Relaxed point defects in MgS (F-43m)

Each is one defect in a periodic cell, named by the atoms that it adds and removes. Nearby atoms may have rearranged, and its site needn't be the most stable one. Unless it was free, the lattice is the bulk crystal's, which may come from another functional.

One S vacancy (Mg32S31), relaxed in r2SCAN:
63
Lattice="0 11.3237 0 -11.3237 0 0 -11.3237 11.3237 11.3237" pbc="T T T"
Mg -5.671 0.004 0.004
Mg -2.821 2.827 0.004
Mg -5.68 5.643 0.008
Mg -11.32 5.652 0.004
Mg -8.496 8.502 0.004
Mg -2.812 8.511 0.008
Mg -11.199 0.124 0.124
Mg -8.617 2.706 0.124
S -4.246 1.415 1.415
S -12.697 4.205 1.423
S -7.119 4.205 1.408
S -9.908 7.077 1.415
S -4.246 7.077 1.415
S -12.697 9.95 1.408
S -7.119 9.95 1.423
Mg -11.199 2.706 2.706
Mg -8.617 11.448 2.706
Mg -5.671 2.827 2.827
Mg -14.136 5.643 2.823
Mg -8.496 5.652 2.827
Mg -11.32 8.502 2.827
Mg -5.68 8.511 2.823
Mg -14.145 11.327 2.827
S -9.916 4.205 4.205
S -4.246 4.24 4.24
S -12.733 7.077 4.24
S -7.083 7.078 4.24
S -9.901 9.95 4.205
S -4.247 9.914 4.24
S -12.697 12.746 4.205
S -7.119 12.732 4.205
Mg -11.316 5.643 5.643
Mg -8.501 8.511 5.643
Mg -5.68 11.332 5.643
Mg -14.136 14.147 5.643
Mg -5.664 5.66 5.66
Mg -14.153 8.495 5.66
Mg -11.32 11.327 5.652
Mg -8.496 14.151 5.652
S -15.57 7.077 7.077
S -9.908 7.077 7.077
S -12.733 9.914 7.078
S -7.083 9.914 7.077
S -15.57 12.739 7.077
S -9.908 12.739 7.077
S -12.733 15.564 7.077
S -7.083 15.564 7.078
Mg -16.988 8.495 8.495
Mg -11.316 8.511 8.511
Mg -19.82 11.327 8.502
Mg -14.136 11.332 8.511
Mg -17.004 14.147 8.511
Mg -11.32 14.151 8.502
Mg -19.824 16.967 8.511
Mg -14.153 16.983 8.495
S -21.239 9.95 9.95
S -15.57 9.914 9.914
S -18.443 12.746 9.95
S -12.697 12.732 9.95
S -21.225 15.528 9.95
S -15.57 15.564 9.914
S -18.407 18.401 9.914
S -12.733 18.401 9.914
